Relaxed structures: P63/mmc Mg(0001) on Fm-3m Au(111)

16 cells of Mg(0001) on 19 of Au(111), with [2-1-10] along [2-53]; the film is strained by +0.8% and +0.8% in the plane and −0.3% along its normal. The learned potential PET-MAD placed the film on the substrate, for up to three pairs of terminations. DFT then relaxed up to 6 Å on each side of the interface, with the rest of the substrate held and the rest of the film rigid, and the same atoms of each slab alone.

The strained slab of P63/mmc Mg(0001) alone (Mg80), relaxed in r2SCAN+rVV10:
80
Lattice="-1.4537 -12.5892 0 10.1757 -7.5535 0 0 0 24" pbc="T T F"
Mg 7.633 -16.724 6.812
Mg 5.089 -14.835 6.808
Mg 7.997 -13.575 6.809
Mg 2.546 -12.945 6.812
Mg 5.454 -11.687 6.811
Mg 0.003 -11.058 6.81
Mg 8.362 -10.429 6.809
Mg 2.91 -9.798 6.81
Mg 5.817 -8.541 6.812
Mg 0.365 -7.911 6.811
Mg 8.725 -7.283 6.812
Mg 3.273 -6.652 6.814
Mg 6.181 -5.393 6.809
Mg 0.729 -4.764 6.813
Mg 3.637 -3.505 6.81
Mg 1.093 -1.616 6.811
Mg 6.546 -18.192 9.419
Mg 4.005 -16.303 9.418
Mg 6.91 -15.041 9.416
Mg 1.461 -14.414 9.417
Mg 4.367 -13.156 9.416
Mg -1.084 -12.523 9.416
Mg 7.276 -11.895 9.417
Mg 1.823 -11.265 9.417
Mg 4.728 -10.008 9.416
Mg -0.722 -9.378 9.417
Mg 7.637 -8.75 9.418
Mg 2.186 -8.115 9.418
Mg 5.092 -6.86 9.415
Mg -0.36 -6.23 9.416
Mg 2.548 -4.969 9.417
Mg 0.004 -3.081 9.417
Mg 7.636 -16.723 11.998
Mg 5.092 -14.834 11.998
Mg 7.999 -13.575 11.998
Mg 2.548 -12.946 11.998
Mg 5.455 -11.687 11.998
Mg 0.004 -11.058 11.998
Mg 8.363 -10.428 11.998
Mg 2.911 -9.799 11.998
Mg 5.819 -8.54 11.998
Mg 0.367 -7.91 11.998
Mg 8.726 -7.281 11.998
Mg 3.275 -6.651 11.998
Mg 6.182 -5.392 11.998
Mg 0.731 -4.763 11.998
Mg 3.638 -3.504 11.998
Mg 1.094 -1.616 11.998
Mg 6.545 -18.194 14.585
Mg 4.001 -16.306 14.585
Mg 6.908 -15.047 14.585
Mg 1.457 -14.417 14.585
Mg 4.365 -13.159 14.585
Mg -1.087 -12.529 14.585
Mg 7.272 -11.9 14.585
Mg 1.821 -11.27 14.585
Mg 4.728 -10.011 14.585
Mg -0.723 -9.382 14.585
Mg 7.635 -8.752 14.585
Mg 2.184 -8.123 14.585
Mg 5.091 -6.864 14.585
Mg -0.36 -6.234 14.585
Mg 2.547 -4.976 14.585
Mg 0.003 -3.087 14.585
Mg 7.635 -16.723 17.192
Mg 5.092 -14.835 17.192
Mg 7.999 -13.576 17.192
Mg 2.548 -12.946 17.192
Mg 5.455 -11.687 17.192
Mg 0.004 -11.058 17.192
Mg 8.362 -10.429 17.192
Mg 2.911 -9.799 17.192
Mg 5.818 -8.54 17.192
Mg 0.367 -7.911 17.192
Mg 8.726 -7.281 17.192
Mg 3.274 -6.652 17.192
Mg 6.182 -5.393 17.192
Mg 0.73 -4.763 17.192
Mg 3.638 -3.505 17.192
Mg 1.094 -1.616 17.192
